Relaxed point defects in CdZn3Sn4N8 (P-4)

Each is one defect in a periodic cell, named by the atoms that it adds and removes. Nearby atoms may have rearranged, and its site needn't be the most stable one. Unless it was free, the lattice is the bulk crystal's, which may come from another functional.

Cd in place of one N atom (Cd5N31Sn16Zn12, charge +2, atomic moments summing to 0.7 μB), loosely relaxed in r2SCAN+rVV10:
64
Lattice="9.61 0 0 0 9.61 0 0 0 9.6132" pbc="T T T"
Cd 0.145 0.095 0.049
N 6.053 6.168 1.242
N 6.093 1.273 1.314
N 3.499 3.48 1.285
N 8.26 3.63 1.3
N 1.271 6.099 1.288
N 3.617 8.249 1.275
N 8.438 8.383 1.282
Cd 1.338 1.947 2.012
Zn 4.812 2.369 2.448
Sn 2.426 4.864 2.44
Sn 7.117 4.94 2.447
Zn 0.001 7.184 2.448
Sn 7.194 9.553 2.441
Zn 4.843 7.185 2.486
Sn 2.517 9.297 2.612
Zn 8.819 2.721 2.889
N 3.656 1.147 3.648
N 1.167 3.591 3.594
N 6.001 3.609 3.594
N 3.629 6.01 3.648
N 8.402 6.042 3.628
N 6.023 8.365 3.645
N 8.33 1.105 3.733
N 1.186 8.229 3.745
Zn 2.449 2.364 4.844
Sn 4.838 4.814 4.813
Sn 9.6 4.866 4.819
Zn 7.239 7.224 4.85
Sn 0.034 9.559 4.834
Zn 7.124 2.427 4.873
Zn 2.467 7.155 4.899
Sn 4.881 9.588 4.851
N 8.385 3.627 5.937
N 1.222 1.192 5.966
N 6.076 1.181 6.013
N 3.63 3.602 5.952
N 1.211 6.012 5.988
N 6.045 6.001 5.986
N 3.649 8.401 5.999
N 8.423 8.416 6.023
Sn 4.879 2.428 7.117
Sn 9.597 2.418 7.096
Zn 2.459 4.852 7.062
Zn 2.436 9.595 7.113
Zn 7.274 0.015 7.189
Zn 7.24 4.833 7.16
Sn 0.029 7.223 7.193
Sn 4.863 7.209 7.182
N 1.255 3.668 8.136
N 3.604 1.255 8.211
N 6.123 3.557 8.305
N 3.559 6.046 8.284
N 8.362 6.07 8.321
N 1.321 8.383 8.332
N 6.119 8.388 8.314
N 8.408 1.286 8.355
Sn 2.453 2.507 9.303
Cd 4.803 0.017 9.612
Sn 7.207 2.4 9.612
Cd 0.029 4.786 9.609
Cd 4.831 4.796 9.608
Sn 2.434 7.178 9.579
Sn 7.267 7.26 9.589

Cd in place of one Sn atom (Cd5N32Sn15Zn12, charge -2), relaxed in r2SCAN+rVV10:
64
Lattice="9.61 0 0 0 9.61 0 0 0 9.6132" pbc="T T T"
Cd 4.8 4.795 0.007
Sn 2.403 7.192 0.001
Sn 7.212 7.215 0
Cd 4.824 9.606 0.01
N 1.27 1.288 1.31
N 6.045 1.284 1.343
N 3.559 3.526 1.341
N 8.333 3.524 1.302
N 1.254 6.089 1.309
N 6.064 6.093 1.305
N 3.537 8.329 1.303
N 8.349 8.331 1.306
Sn 7.214 0.004 2.459
Zn 4.801 2.401 2.477
Zn 9.603 2.403 2.461
Sn 2.391 4.804 2.458
Sn 7.21 4.807 2.456
Zn 4.8 7.208 2.461
Zn 9.604 7.207 2.454
Sn 2.394 9.608 2.459
N 3.618 1.197 3.617
N 8.412 1.206 3.639
N 1.188 3.603 3.631
N 5.985 3.607 3.612
N 3.602 6.017 3.631
N 8.422 6.024 3.61
N 1.18 8.391 3.608
N 6.001 8.399 3.627
Sn 0.028 0.022 4.826
Zn 2.387 2.386 4.811
Zn 7.216 2.421 4.818
Sn 4.812 4.811 4.799
Sn 9.578 4.782 4.826
Zn 2.382 7.21 4.793
Zn 7.226 7.208 4.792
Sn 4.795 9.603 4.8
N 1.327 1.118 5.905
N 8.29 3.678 5.91
N 5.998 1.191 5.967
N 3.609 3.615 5.97
N 1.208 5.998 5.972
N 6.009 6.018 5.965
N 3.602 8.396 5.971
N 8.401 8.417 5.976
Zn 2.399 0.002 7.132
Zn 7.209 4.792 7.129
Sn 4.806 7.204 7.148
Sn 9.609 7.203 7.149
Zn 7.205 0.007 7.159
Cd 0.008 2.395 7.162
Sn 4.801 2.398 7.156
Zn 2.409 4.793 7.157
N 3.542 1.247 8.321
N 6.072 3.545 8.313
N 3.544 6.079 8.31
N 8.32 6.073 8.306
N 1.291 8.329 8.306
N 6.073 8.327 8.307
N 8.226 1.158 8.384
N 1.397 3.636 8.383
Cd 0.011 0.021 9.586
Sn 2.415 2.424 9.612
Sn 7.201 2.372 9.608
Cd 0.001 4.77 9.582

Cd in place of one Sn atom (Cd5N32Sn15Zn12, charge -1, atomic moments summing to 0.8 μB), relaxed in r2SCAN+rVV10:
64
Lattice="9.61 0 0 0 9.61 0 0 0 9.6132" pbc="T T T"
Sn 7.182 2.391 0.009
Cd 4.799 4.802 0.009
Sn 2.401 7.197 0.001
Cd 4.818 9.603 0.01
N 1.265 1.288 1.297
N 6.045 1.282 1.342
N 3.565 3.525 1.34
N 8.338 3.522 1.302
N 1.252 6.089 1.309
N 6.069 6.092 1.312
N 3.537 8.329 1.303
N 8.351 8.339 1.294
Sn 2.393 0 2.454
Sn 7.21 0.004 2.464
Zn 4.803 2.399 2.483
Zn 9.607 2.398 2.46
Sn 2.392 4.804 2.456
Sn 7.215 4.805 2.455
Zn 0.001 7.213 2.451
Zn 4.797 7.209 2.459
N 3.618 1.197 3.616
N 8.415 1.204 3.638
N 1.193 3.594 3.631
N 5.999 3.602 3.625
N 3.604 6.016 3.629
N 8.426 6.019 3.621
N 1.181 8.391 3.606
N 6.003 8.393 3.626
Sn 0.028 0.016 4.824
Zn 2.398 2.385 4.815
Zn 7.209 2.396 4.812
Sn 4.807 4.811 4.801
Sn 9.609 4.785 4.825
Zn 2.385 7.212 4.79
Zn 7.225 7.212 4.796
Sn 4.795 9.599 4.797
N 1.315 1.129 5.909
N 8.278 3.673 5.912
N 5.999 1.186 5.968
N 3.608 3.615 5.972
N 1.213 5.998 5.978
N 6.014 6.016 5.964
N 3.6 8.396 5.969
N 8.402 8.416 5.977
Zn 2.408 0.009 7.132
Zn 7.197 4.806 7.139
Sn 4.803 7.205 7.148
Zn 7.188 9.6 7.149
Cd 0.014 2.378 7.179
Sn 4.8 2.399 7.154
Zn 2.419 4.799 7.162
Sn 0 7.206 7.151
N 3.542 1.25 8.32
N 6.073 3.548 8.31
N 3.543 6.082 8.313
N 8.323 6.068 8.304
N 1.288 8.341 8.304
N 6.072 8.328 8.31
N 8.202 1.169 8.37
N 1.386 3.635 8.372
Cd 0.012 0.024 9.579
Sn 2.418 2.426 9.609
Cd 0.003 4.775 9.584
Sn 7.208 7.206 9.608

Zn in place of one N atom (Cd4N31Sn16Zn13, charge +1), loosely relaxed in r2SCAN+rVV10:
64
Lattice="9.61 0 0 0 9.61 0 0 0 9.6132" pbc="T T T"
Cd 0.156 0.145 0.018
Cd 4.731 4.714 0.047
N 1.219 6.142 1.248
N 8.426 8.409 1.247
N 6.072 1.28 1.291
N 3.311 3.384 1.322
N 8.337 3.56 1.287
N 6.047 6.103 1.255
N 3.53 8.307 1.314
Sn 7.18 4.856 2.424
Sn 2.395 4.969 2.416
Zn 9.569 7.206 2.443
Sn 7.205 9.593 2.425
Zn 2.106 2.21 2.498
Zn 4.86 2.368 2.463
Zn 4.838 7.227 2.451
Sn 2.337 9.425 2.558
Zn 9.273 2.55 2.666
N 5.995 3.614 3.581
N 1.221 3.651 3.61
N 3.641 6.046 3.628
N 8.401 6.018 3.611
N 6.029 8.389 3.616
N 3.665 1.178 3.693
N 8.37 1.163 3.667
N 1.152 8.235 3.734
Zn 7.17 2.422 4.795
Sn 4.832 4.819 4.787
Sn 9.595 4.854 4.822
Zn 7.225 7.216 4.817
Sn 0.002 9.574 4.807
Sn 4.881 9.591 4.846
Zn 2.445 7.171 4.877
Zn 2.478 2.363 5.028
N 8.361 3.635 5.931
N 1.181 1.182 5.979
N 6.087 1.202 5.984
N 3.657 3.642 5.991
N 1.212 6.003 5.987
N 6.031 6.005 5.97
N 3.644 8.391 5.986
N 8.399 8.412 5.997
Sn 4.886 2.421 7.142
Sn 9.556 2.423 7.104
Zn 2.441 4.84 7.12
Zn 2.437 9.586 7.108
Zn 7.212 4.834 7.159
Sn 0.007 7.215 7.165
Sn 4.841 7.191 7.182
Zn 7.231 9.602 7.174
N 1.269 3.607 8.146
N 3.601 1.253 8.194
N 8.339 1.271 8.314
N 6.1 3.582 8.337
N 3.552 6.048 8.326
N 8.344 6.07 8.311
N 1.291 8.373 8.289
N 6.09 8.366 8.325
Sn 2.184 2.194 9.358
Cd 4.765 0.015 9.611
Sn 7.21 2.4 9.601
Cd 0.043 4.768 9.559
Sn 2.41 7.225 9.566
Sn 7.242 7.234 9.597

Zn in place of one N atom (Cd4N31Sn16Zn13, charge -1), loosely relaxed in r2SCAN+rVV10:
64
Lattice="9.61 0 0 0 9.61 0 0 0 9.6132" pbc="T T T"
Cd 0.022 0.007 0.02
Sn 7.28 2.403 0.031
Sn 7.239 7.152 0.019
Sn 2.401 7.288 0.025
Cd 4.948 9.514 0.129
N 1.245 6.088 1.244
N 1.26 1.321 1.314
N 3.566 3.532 1.294
N 8.383 3.578 1.308
N 6.058 6.057 1.297
N 8.363 8.322 1.3
N 6.128 1.314 1.352
N 3.566 8.309 1.352
Zn 9.579 2.418 2.432
Sn 2.427 4.849 2.398
Zn 9.605 7.182 2.441
Sn 2.403 9.593 2.415
Zn 4.835 2.435 2.459
Sn 7.165 4.789 2.492
Zn 4.842 7.186 2.465
Sn 7.245 9.605 2.472
N 3.633 1.198 3.589
N 8.432 1.235 3.64
N 1.17 3.659 3.57
N 8.398 6.023 3.615
N 3.595 6.075 3.572
N 1.183 8.41 3.596
N 6.005 8.406 3.612
N 5.936 3.62 3.698
Zn 2.168 2.201 4.415
Sn 4.833 0.009 4.799
Zn 7.181 2.416 4.803
Sn 9.596 4.841 4.792
Zn 7.172 7.181 4.774
Zn 2.425 7.259 4.75
Sn 9.604 9.593 4.787
Sn 4.613 4.781 4.866
N 1.244 1.22 5.948
N 1.105 6.17 5.905
N 8.351 8.439 5.936
N 6.119 1.109 5.977
N 8.408 3.621 5.952
N 5.979 5.973 5.953
N 3.611 8.433 5.972
Zn 2.967 3.382 6.4
Sn 0.001 2.43 7.134
Zn 7.176 4.776 7.12
Sn 4.863 7.252 7.141
Sn 9.508 7.284 7.163
Zn 2.44 9.605 7.177
Zn 7.259 9.597 7.178
Sn 4.903 2.185 7.271
Zn 2.187 5.374 7.293
N 1.554 3.54 8.047
N 8.384 1.267 8.309
N 6.157 3.485 8.327
N 8.337 6.016 8.292
N 6.164 8.326 8.32
N 1.26 8.357 8.283
N 3.581 6.173 8.358
N 3.575 1.038 8.504
Cd 0.076 4.744 9.533
Sn 2.465 2.368 9.6
Cd 4.834 4.769 9.556

Zn in place of one Sn atom (Cd4N32Sn15Zn13, charge -1, atomic moments summing to 0.8 μB), relaxed in r2SCAN+rVV10:
64
Lattice="9.61 0 0 0 9.61 0 0 0 9.6132" pbc="T T T"
Cd 0.071 0.062 0.002
Cd 4.747 4.733 0.003
Sn 2.405 7.206 0.009
N 6.068 1.279 1.307
N 1.299 1.36 1.321
N 3.504 3.444 1.315
N 8.345 3.53 1.302
N 1.262 6.076 1.309
N 6.041 6.076 1.291
N 3.541 8.342 1.307
N 8.371 8.343 1.286
Sn 2.409 0.043 2.441
Sn 7.206 0 2.449
Sn 2.398 4.761 2.44
Sn 7.206 4.804 2.448
Zn 0.018 2.4 2.452
Zn 4.781 2.401 2.45
Zn 0.017 7.206 2.455
Zn 4.785 7.208 2.457
N 8.408 1.207 3.63
N 1.183 3.596 3.647
N 6.003 3.595 3.625
N 3.604 5.997 3.619
N 8.41 6.021 3.624
N 1.201 8.415 3.614
N 6.002 8.394 3.623
N 3.62 1.207 3.656
Sn 0.001 0 4.805
Zn 2.402 2.405 4.82
Zn 7.205 2.401 4.819
Sn 4.806 4.802 4.806
Sn 9.604 4.81 4.813
Zn 2.406 7.209 4.781
Zn 7.208 7.208 4.81
Sn 4.814 9.604 4.818
N 1.204 1.186 5.971
N 6.011 1.203 5.986
N 3.6 3.621 5.977
N 8.403 3.603 5.981
N 1.209 6.018 5.967
N 6.017 5.998 5.984
N 3.598 8.398 5.977
N 8.399 8.417 5.987
Zn 2.424 0.025 7.168
Zn 7.21 0.017 7.156
Sn 0.048 2.424 7.178
Sn 4.753 2.377 7.185
Zn 2.382 4.781 7.164
Zn 7.209 4.785 7.154
Sn 0 7.203 7.162
Sn 4.806 7.204 7.165
N 3.48 1.275 8.311
N 8.347 1.266 8.309
N 1.327 3.525 8.298
N 6.075 3.533 8.305
N 3.526 6.062 8.315
N 8.336 6.052 8.316
N 1.281 8.342 8.311
N 6.086 8.353 8.315
Cd 4.756 0.052 9.583
Zn 2.401 2.403 9.57
Sn 7.209 2.401 9.608
Cd 0.063 4.741 9.586
Sn 7.211 7.203 9.604

Sn in place of one N atom (Cd4N31Sn17Zn12, charge +1), loosely relaxed in r2SCAN+rVV10:
64
Lattice="9.61 0 0 0 9.61 0 0 0 9.6132" pbc="T T T"
Cd 4.818 0.007 0.003
Sn 7.204 2.455 0.035
Cd 0.045 4.759 0.01
Sn 2.443 7.189 0.011
Sn 0.787 1.34 1.337
N 6.093 1.283 1.312
N 3.548 3.493 1.274
N 8.245 3.67 1.341
N 1.273 6.085 1.303
N 6.016 6.134 1.292
N 3.646 8.252 1.298
N 8.382 8.331 1.287
Sn 2.403 4.779 2.43
Zn 4.805 2.381 2.457
Sn 7.125 4.926 2.495
Zn 0.04 7.206 2.468
Zn 4.818 7.181 2.507
Sn 7.208 9.595 2.462
Sn 2.528 9.42 2.565
Zn 9.099 2.698 2.879
N 1.171 3.574 3.621
N 5.993 3.61 3.623
N 3.603 5.975 3.627
N 8.414 6.065 3.64
N 6.027 8.372 3.639
N 3.666 1.177 3.661
N 1.225 8.287 3.732
N 8.299 1.138 3.792
Zn 2.431 2.37 4.8
Sn 4.815 4.814 4.812
Sn 0.017 4.867 4.796
Zn 2.467 7.169 4.846
Zn 7.234 7.232 4.847
Sn 0.035 9.568 4.832
Sn 4.868 9.596 4.83
Zn 7.159 2.447 4.855
N 8.41 3.655 5.94
N 1.222 1.195 5.979
N 6.067 1.192 5.973
N 3.626 3.595 5.954
N 1.263 5.982 5.96
N 6.033 6.008 5.98
N 3.644 8.404 5.982
N 8.443 8.398 6.038
Zn 7.205 -0.001 7.111
Sn 4.893 2.428 7.104
Sn 0.03 2.464 7.1
Zn 2.484 4.843 7.09
Zn 7.233 4.828 7.14
Sn 0.048 7.126 7.133
Zn 2.445 9.606 7.11
Sn 4.846 7.217 7.168
N 3.648 1.238 8.191
N 8.287 1.378 8.244
N 1.317 3.655 8.176
N 6.117 3.576 8.301
N 8.365 6.044 8.324
N 3.558 6.076 8.297
N 1.347 8.308 8.271
N 6.13 8.363 8.314
Cd 9.294 9.337 9.152
Sn 2.52 2.464 9.361
Cd 4.816 4.806 9.6
Sn 7.2 7.165 9.604

Sn in place of one N atom (Cd4N31Sn17Zn12, charge +3), loosely relaxed in r2SCAN+rVV10:
64
Lattice="9.61 0 0 0 9.61 0 0 0 9.6132" pbc="T T T"
Sn 2.447 2.428 0.048
Cd 4.853 4.8 0.014
Cd 0.009 4.857 0.023
Sn 2.452 7.229 0.01
Sn 7.2 7.237 0.023
Cd 0.029 9.6 0.046
Sn 7.197 2.406 0.127
N 1.349 1.26 1.321
N 6.004 1.251 1.305
N 3.548 3.567 1.338
N 8.401 3.558 1.299
N 6.078 6.096 1.314
N 1.281 6.152 1.3
N 3.661 8.313 1.26
N 8.355 8.338 1.319
Zn 4.869 2.436 2.436
Zn 9.592 2.388 2.379
Sn 2.457 4.943 2.446
Sn 7.255 4.851 2.445
Sn 2.455 9.488 2.411
Sn 7.188 9.592 2.447
Zn 4.864 7.174 2.512
Zn 9.605 7.233 2.478
N 1.119 3.723 3.484
N 3.686 1.128 3.556
N 8.473 1.191 3.558
N 6.073 3.59 3.565
N 8.437 6.041 3.643
N 6.007 8.403 3.641
N 1.248 8.381 3.654
N 3.692 5.952 3.756
Zn 2.374 2.404 3.916
Zn 7.278 2.382 4.664
Sn 9.591 4.827 4.818
Zn 2.447 7.192 4.831
Zn 7.234 7.236 4.78
Sn 0.01 9.6 4.77
Sn 4.852 9.597 4.836
Sn 4.956 4.695 4.905
N 6.172 1.147 5.914
N 8.346 3.632 5.958
N 6.091 6.047 5.978
N 1.146 6.073 5.977
N 3.624 8.417 5.995
N 8.398 8.453 5.953
N 1.021 1.095 6.223
Sn 2.386 2.696 6.491
Sn 5.252 2.611 6.998
Sn 4.829 7.174 7.137
Sn 9.253 2.336 7.241
Zn 7.3 4.947 7.175
Sn 9.581 7.32 7.168
Zn 2.429 9.475 7.171
Zn 7.181 9.517 7.164
Zn 2.11 5.174 7.383
N 3.573 1.576 8.034
N 1.216 3.424 8.254
N 3.546 6.04 8.322
N 8.388 6.148 8.346
N 6.044 8.329 8.316
N 1.317 8.359 8.349
N 8.182 1.152 8.449
N 6.284 3.648 8.394
Cd 4.786 0.073 9.49

Sn in place of one N atom (Cd4N31Sn17Zn12, charge +5), loosely relaxed in r2SCAN+rVV10:
64
Lattice="9.61 0 0 0 9.61 0 0 0 9.6132" pbc="T T T"
N 8.354 3.485 1.212
N 1.288 6.065 1.231
N 3.613 8.285 1.21
N 8.388 8.331 1.228
N 6.059 1.276 1.278
N 3.566 3.496 1.293
N 6.106 6.06 1.261
Sn 0.219 2.238 1.967
Zn 0.008 7.169 2.325
Zn 4.826 2.372 2.434
Sn 2.449 4.846 2.389
Sn 7.226 4.789 2.418
Zn 4.884 7.168 2.43
Sn 7.198 9.571 2.365
Sn 2.567 9.404 2.507
N 8.727 1.02 3.361
N 1.128 3.555 3.508
N 8.401 6.061 3.542
N 3.617 1.181 3.586
N 5.991 3.606 3.574
N 3.63 6.015 3.58
N 1.284 8.224 3.553
N 6.037 8.41 3.591
Zn 9.365 2.361 4.613
Sn 0.017 5.011 4.749
Zn 2.509 2.365 4.779
Sn 4.798 4.821 4.764
Zn 2.516 7.165 4.816
Zn 7.18 7.186 4.765
Sn 0.093 9.333 4.762
Sn 4.862 9.594 4.789
Zn 6.905 2.615 4.978
N 1.103 1.231 5.85
N 3.588 3.602 5.918
N 8.503 3.612 5.911
N 6.024 5.986 5.922
N 3.628 8.425 5.942
N 8.392 8.359 5.95
N 6.027 1.194 5.985
N 1.255 6.046 5.96
Sn 4.768 2.403 7.124
Zn 2.447 4.83 7.073
Zn 7.174 4.833 7.116
Sn 4.842 7.202 7.116
Zn 2.43 9.579 7.088
Zn 7.244 9.589 7.109
Sn 0.001 7.196 7.176
Sn 0.032 2.394 7.266
N 6.083 3.534 8.234
N 3.56 6.041 8.243
N 6.123 8.347 8.25
N 3.493 1.233 8.26
N 8.348 1.235 8.32
N 1.318 3.609 8.264
N 8.315 6.037 8.253
N 1.316 8.363 8.271
Sn 7.135 2.374 9.541
Sn 2.5 2.498 9.497
Cd 9.608 4.859 9.543
Sn 2.441 7.169 9.533
Cd 0.027 9.55 9.543
Cd 4.844 9.597 9.53
Cd 4.842 4.813 9.566
Sn 7.213 7.196 9.556

Sn in place of one N atom (Cd4N31Sn17Zn12, charge -1), loosely relaxed in r2SCAN+rVV10:
64
Lattice="9.61 0 0 0 9.61 0 0 0 9.6132" pbc="T T T"
Cd 4.797 0.016 0.008
Sn 7.249 2.415 0.009
Cd 0.041 4.76 0.008
Sn 2.42 7.225 0.012
Sn 0.783 1.284 1.276
N 6.106 1.276 1.302
N 3.643 3.575 1.297
N 8.259 3.643 1.338
N 1.28 6.081 1.304
N 5.987 6.094 1.305
N 8.285 8.212 1.299
N 3.644 8.251 1.316
Sn 2.423 4.783 2.443
Sn 7.239 9.581 2.437
Zn 4.837 2.392 2.454
Sn 7.138 4.897 2.482
Zn 0.026 7.206 2.452
Zn 4.826 7.179 2.508
Sn 2.516 9.469 2.56
Zn 9.267 2.679 2.835
N 6.012 3.61 3.648
N 3.611 5.998 3.65
N 8.406 6.049 3.644
N 6.033 8.382 3.638
N 3.69 1.194 3.668
N 1.206 3.655 3.696
N 1.22 8.292 3.724
N 8.31 1.16 3.762
Zn 2.437 2.384 4.787
Sn 4.818 4.814 4.813
Sn 0.012 4.879 4.822
Zn 2.449 7.179 4.85
Zn 7.228 7.229 4.834
Sn 0.029 9.582 4.812
Sn 4.868 9.6 4.818
Zn 7.179 2.434 4.856
N 1.226 1.2 5.962
N 6.048 1.193 5.966
N 3.634 3.607 5.969
N 8.42 3.643 5.951
N 1.247 6.007 5.977
N 6.027 6.011 5.986
N 3.633 8.425 5.979
N 8.428 8.401 6.013
Zn 2.433 0.023 7.13
Sn 0.026 2.431 7.125
Sn 4.887 2.422 7.118
Zn 2.459 4.844 7.092
Zn 7.233 4.807 7.133
Sn 0.016 7.143 7.14
Zn 7.181 9.589 7.102
Sn 4.815 7.217 7.157
N 3.621 1.275 8.224
N 8.237 1.335 8.164
N 1.315 3.649 8.176
N 1.343 8.278 8.216
N 6.129 3.564 8.302
N 8.339 6.036 8.32
N 3.536 6.087 8.299
N 6.093 8.351 8.31
Cd 9.325 9.322 9.232
Sn 2.535 2.526 9.45
Cd 4.83 4.818 9.554
Sn 7.148 7.136 9.602

Sn in place of one N atom (Cd4N31Sn17Zn12, charge +2, atomic moments summing to 0.8 μB), loosely relaxed in r2SCAN+rVV10:
64
Lattice="9.61 0 0 0 9.61 0 0 0 9.6132" pbc="T T T"
Sn 7.196 2.457 0.04
Cd 0.027 4.777 0.025
Sn 2.443 7.181 0.004
Sn 0.708 1.32 1.316
N 6.087 1.282 1.314
N 3.563 3.5 1.302
N 8.235 3.677 1.344
N 1.277 6.086 1.305
N 6.016 6.138 1.296
N 3.659 8.243 1.281
N 8.386 8.333 1.282
Sn 2.4 4.79 2.443
Zn 4.827 2.384 2.48
Sn 7.122 4.936 2.505
Zn 0.036 7.206 2.458
Zn 4.822 7.182 2.512
Sn 2.568 9.43 2.531
Sn 7.202 9.591 2.455
Zn 9.102 2.748 2.888
N 1.176 3.572 3.624
N 5.999 3.616 3.637
N 3.603 5.981 3.632
N 8.422 6.073 3.641
N 6.028 8.375 3.639
N 3.66 1.181 3.657
N 1.23 8.32 3.696
N 8.333 1.146 3.756
Zn 2.429 2.371 4.804
Zn 7.169 2.441 4.849
Sn 4.808 4.811 4.821
Sn 0.012 4.865 4.798
Zn 2.468 7.176 4.839
Zn 7.23 7.232 4.847
Sn 0.041 9.575 4.835
Sn 4.861 9.592 4.828
N 8.414 3.651 5.946
N 1.226 1.197 5.985
N 6.065 1.191 5.967
N 3.615 3.59 5.966
N 1.27 5.976 5.958
N 6.032 6.005 5.978
N 3.635 8.404 5.979
N 8.447 8.4 6.029
Sn 4.89 2.422 7.106
Sn 0.025 2.454 7.104
Zn 2.479 4.831 7.101
Zn 7.227 4.824 7.137
Sn 0.042 7.12 7.127
Zn 2.442 9.605 7.112
Zn 7.2 9.605 7.105
Sn 4.837 7.209 7.162
N 3.631 1.238 8.212
N 1.306 3.629 8.225
N 8.286 1.375 8.253
N 6.111 3.569 8.301
N 8.361 6.04 8.318
N 3.553 6.06 8.296
N 1.352 8.297 8.26
N 6.129 8.353 8.301
Cd 9.282 9.305 9.113
Sn 2.57 2.496 9.398
Cd 4.829 4.813 9.6
Sn 7.195 7.162 9.599
Cd 4.838 9.608 9.604

Sn in place of one N atom (Cd4N31Sn17Zn12, charge +4, atomic moments summing to 0.7 μB), loosely relaxed in r2SCAN+rVV10:
64
Lattice="9.61 0 0 0 9.61 0 0 0 9.6132" pbc="T T T"
N 8.269 3.569 1.189
N 1.29 6.056 1.227
N 3.659 8.232 1.219
N 8.395 8.33 1.23
N 6.061 1.271 1.281
N 3.566 3.485 1.293
N 6.083 6.077 1.251
Sn 0.147 2.35 1.961
Zn 0.032 7.175 2.336
Sn 2.513 9.496 2.337
Zn 4.824 2.367 2.443
Sn 2.451 4.834 2.385
Sn 7.19 4.831 2.431
Zn 4.867 7.17 2.437
Sn 7.201 9.568 2.369
N 8.713 1.044 3.368
N 1.115 3.591 3.538
N 1.33 8.252 3.514
N 3.605 1.168 3.565
N 5.991 3.609 3.587
N 3.631 5.994 3.586
N 8.403 6.074 3.553
N 6.038 8.408 3.593
Zn 9.389 2.357 4.634
Sn 0.125 9.324 4.728
Zn 2.518 2.353 4.765
Sn 4.793 4.814 4.781
Sn 0.016 5.023 4.77
Zn 2.514 7.178 4.785
Zn 7.185 7.204 4.773
Sn 4.824 9.59 4.759
Zn 6.914 2.586 4.968
N 1.111 1.221 5.855
N 3.579 3.592 5.921
N 8.504 3.604 5.923
N 6.027 5.989 5.922
N 3.626 8.415 5.942
N 8.415 8.377 5.941
N 6.012 1.177 5.972
N 1.269 6.049 5.975
Sn 4.76 2.389 7.122
Zn 2.443 4.803 7.1
Zn 7.175 4.832 7.118
Sn 4.84 7.202 7.117
Zn 2.435 9.572 7.094
Zn 7.249 9.595 7.103
Sn 0.014 7.211 7.174
Sn 0.043 2.381 7.279
N 6.072 3.532 8.221
N 3.564 6.033 8.238
N 8.324 6.045 8.247
N 6.136 8.343 8.24
N 3.51 1.215 8.26
N 8.354 1.229 8.341
N 1.347 3.552 8.299
N 1.322 8.36 8.286
Sn 7.12 2.38 9.538
Cd 0.016 4.849 9.522
Sn 2.465 7.165 9.543
Cd 4.848 9.573 9.537
Sn 2.475 2.385 9.576
Cd 4.826 4.797 9.567
Sn 7.218 7.197 9.557
Cd 0.074 9.573 9.592

Sn in place of one Cd atom (Cd3N32Sn17Zn12, charge +2), loosely relaxed in r2SCAN+rVV10:
64
Lattice="9.61 0 0 0 9.61 0 0 0 9.6132" pbc="T T T"
Sn 7.189 2.418 0.034
Sn 2.425 7.185 0.029
N 1.192 1.191 1.213
N 8.412 8.422 1.206
N 6.051 1.281 1.315
N 3.52 3.508 1.304
N 8.351 3.529 1.31
N 1.251 6.087 1.31
N 6.078 6.105 1.31
N 3.549 8.337 1.306
Sn 7.189 0.023 2.474
Zn 4.794 2.411 2.473
Zn 9.584 2.42 2.484
Sn 2.395 4.801 2.461
Sn 7.207 4.81 2.464
Zn 0.018 7.188 2.482
Zn 4.8 7.199 2.47
Sn 2.416 9.586 2.477
N 3.594 1.213 3.629
N 8.417 1.207 3.632
N 1.188 3.582 3.627
N 5.998 3.598 3.626
N 3.605 6.008 3.629
N 8.414 6.027 3.631
N 1.186 8.399 3.627
N 6.008 8.396 3.621
Zn 2.404 2.407 4.813
Zn 7.2 2.407 4.8
Sn 4.805 4.803 4.806
Sn 9.607 4.804 4.806
Zn 2.407 7.202 4.796
Zn 7.201 7.202 4.812
Sn -0.001 9.608 4.805
Sn 4.803 9.607 4.803
N 1.207 1.184 5.982
N 6.025 1.188 5.983
N 3.6 3.606 5.985
N 8.397 3.597 5.991
N 1.214 6.007 5.984
N 6.012 5.998 5.983
N 3.584 8.417 5.984
N 8.402 8.421 5.985
Zn 2.42 0.017 7.128
Sn 0.021 2.41 7.139
Zn 2.41 4.803 7.136
Zn 7.201 4.799 7.138
Sn 4.801 7.206 7.148
Sn 9.589 7.188 7.135
Zn 7.189 9.585 7.129
Sn 4.808 2.394 7.151
N 3.525 1.25 8.304
N 1.281 3.543 8.299
N 6.107 3.518 8.304
N 3.507 6.08 8.304
N 8.336 6.054 8.304
N 6.089 8.345 8.301
N 8.416 1.193 8.409
N 1.194 8.408 8.403
Sn 2.42 2.415 9.582
Cd 0.007 4.796 9.612
Cd 4.809 4.798 9.607
Sn 7.192 7.182 9.584
Sn 0.004 9.607 9.61
Cd 4.814 9.603 9.605
